Relaxed crystal structures

Li3AlP2 (Ibam), relaxed in r2SCAN:
{"group": "Ibam", "cell": {"a": 5.499, "b": 12.46, "c": 5.724}, "sites": [["Li", "4a", 0, 0, 0.25], ["Li", "8j", 0.2602, 0.3166, 0], ["Al", "4b", 0.5, 0, 0.25], ["P", "8j", 0.2295, 0.6143, 0]]}

K2LiAlAs2 (Ibam), relaxed in r2SCAN:
{"group": "Ibam", "cell": {"a": 6.315, "b": 15.038, "c": 6.276}, "sites": [["Li", "4a", 0, 0, 0.25], ["K", "8j", 0.2717, 0.3272, 0], ["Al", "4b", 0.5, 0, 0.25], ["As", "8j", 0.2231, 0.591, 0]]}

Na2CuAlP2 (Ibam), relaxed in r2SCAN:
{"group": "Ibam", "cell": {"a": 5.474, "b": 13.635, "c": 5.741}, "sites": [["Cu", "4a", 0, 0, 0.25], ["Na", "8j", 0.2706, 0.3222, 0], ["Al", "4b", 0.5, 0, 0.25], ["P", "8j", 0.2369, 0.6034, 0]]}

K2CuAlSb2 (Ibam), relaxed in r2SCAN:
{"group": "Ibam", "cell": {"a": 6.365, "b": 16.347, "c": 6.501}, "sites": [["Cu", "4a", 0, 0, 0.25], ["K", "8j", 0.2603, 0.3291, 0], ["Al", "4b", 0.5, 0, 0.25], ["Sb", "8j", 0.2464, 0.5942, 0]]}

K2CuAlP2 (Ibam), relaxed in r2SCAN:
{"group": "Ibam", "cell": {"a": 5.75, "b": 15.432, "c": 5.871}, "sites": [["Cu", "4a", 0, 0, 0.25], ["K", "8j", 0.2691, 0.3259, 0], ["Al", "4b", 0.5, 0, 0.25], ["P", "8j", 0.2371, 0.5873, 0]]}

Na2CuAlAs2 (P-4m2), relaxed in r2SCAN:
{"group": "P-4m2", "cell": {"a": 4.03, "c": 7.105}, "sites": [["Cu", "1a", 0, 0, 0], ["Al", "1b", 0.5, 0.5, 0], ["As", "2g", 0, 0.5, 0.2155], ["Na", "2g", 0, 0.5, 0.6471]]}

Na2CuAlAs2 (Pccm), relaxed in r2SCAN:
{"group": "Pccm", "cell": {"a": 5.584, "b": 7.028, "c": 5.946}, "sites": [["Cu", "2e", 0, 0, 0.25], ["Al", "2f", 0.5, 0, 0.25], ["As", "4q", 0.2595, 0.2129, 0], ["Na", "4q", 0.2406, 0.6487, 0]]}
